Relaxed point defects in Hf6N (P-31m)

Each is one defect in a periodic cell, named by the atoms that it adds and removes. Nearby atoms may have rearranged, and its site needn't be the most stable one. Unless it was free, the lattice is the bulk crystal's, which may come from another functional.

Yb in place of one Hf atom (Hf47N8Yb), relaxed in r2SCAN:
56
Lattice="0 0 10.2446 5.5686 9.6451 0 -11.1372 0 0" pbc="T T T"
N -5.555 0.002 -0.001
Yb -9.263 0.003 1.3
Hf -3.739 0.003 1.305
Hf -6.436 1.595 1.297
Hf -0.917 1.573 1.294
Hf -3.688 3.244 1.299
Hf 1.883 3.277 1.304
Hf -6.521 4.827 1.296
Hf -0.952 4.823 1.296
Hf -3.686 6.374 1.304
Hf 1.881 6.407 1.299
Hf -0.868 8.055 1.297
Hf 4.652 8.077 1.294
Hf -7.364 0.003 3.849
Hf -1.808 0.003 3.813
Hf -4.648 1.582 3.828
Hf -7.445 3.241 3.828
Hf -1.87 3.253 3.821
Hf -4.603 4.816 3.831
Hf 0.966 4.835 3.831
Hf -7.438 6.397 3.821
Hf -1.876 6.41 3.828
Hf 0.92 8.068 3.828
Hf 0.892 1.603 3.868
Hf -4.677 8.047 3.868
N -5.551 0.002 5.126
N -0.013 0.003 5.132
N -8.349 4.827 5.127
N -2.781 4.823 5.127
Hf -9.315 0.003 6.418
Hf -3.749 0.003 6.425
Hf -6.469 1.585 6.418
Hf -0.908 1.582 6.424
Hf -9.261 3.248 6.423
Hf -3.689 3.248 6.423
Hf -6.53 4.821 6.421
Hf -0.961 4.83 6.421
Hf -3.692 6.403 6.423
Hf 1.88 6.403 6.423
Hf -6.477 8.068 6.425
Hf -0.9 8.065 6.418
Hf -7.362 0.003 8.928
Hf -1.843 0.002 8.914
Hf -4.649 1.582 8.944
Hf -1.872 3.257 8.938
Hf -4.601 4.822 8.947
Hf 0.968 4.828 8.947
Hf -7.44 6.393 8.938
Hf 0.919 8.068 8.944
Hf 0.896 1.584 8.964
Hf -7.443 3.237 8.953
Hf -1.874 6.413 8.953
Hf -4.673 8.066 8.964
N -0.067 0.003 10.196
N -8.343 4.831 10.242
N -2.775 4.819 10.242

Yb in place of one N atom (Hf48N7Yb), relaxed in r2SCAN:
56
Lattice="0 0 10.2446 5.5686 9.6451 0 -11.1372 0 0" pbc="T T T"
Yb -11.133 0.003 1.157
Hf -3.617 0.002 1.24
Hf -9.322 3.139 1.24
Hf -3.753 6.511 1.24
Hf -8.731 0.002 1.338
Hf -6.352 1.563 1.289
Hf -1.196 2.082 1.338
Hf -3.737 3.363 1.289
Hf -6.604 4.727 1.289
Hf -1.035 4.923 1.289
Hf 1.831 6.287 1.289
Hf -6.765 7.568 1.338
Hf -0.783 8.087 1.289
Hf -1.792 0.002 3.759
Hf -10.235 1.558 3.759
Hf -4.587 1.586 3.795
Hf -7.466 3.187 3.795
Hf 0.929 4.771 3.795
Hf -4.64 4.879 3.795
Hf -1.897 6.463 3.795
Hf -4.666 8.092 3.759
Hf 0.982 8.064 3.795
Hf -7.288 0.003 3.873
Hf -1.918 3.332 3.873
Hf -7.486 6.318 3.873
N -11.133 0.002 5.1
N -5.496 0.003 5.115
N -8.383 4.766 5.114
N -2.814 4.884 5.115
Hf -9.305 0.002 6.386
Hf -3.716 0.002 6.41
Hf -6.448 1.579 6.412
Hf -0.909 1.585 6.386
Hf -9.273 3.224 6.41
Hf -3.703 3.271 6.412
Hf -6.541 4.802 6.412
Hf -0.972 4.848 6.412
Hf -3.704 6.426 6.41
Hf 1.865 6.379 6.412
Hf -6.478 8.065 6.386
Hf -0.88 8.071 6.412
Hf -7.323 0.003 8.926
Hf -1.806 0.002 8.867
Hf -10.228 1.571 8.867
Hf -4.606 1.599 8.927
Hf -7.444 3.197 8.927
Hf -1.9 3.302 8.926
Hf 0.927 4.794 8.927
Hf -4.642 4.856 8.927
Hf -7.469 6.348 8.926
Hf -1.876 6.453 8.927
Hf -4.659 8.08 8.867
Hf 0.962 8.051 8.927
N -5.438 0.003 10.218
N -8.411 4.716 10.218
N -2.843 4.934 10.218
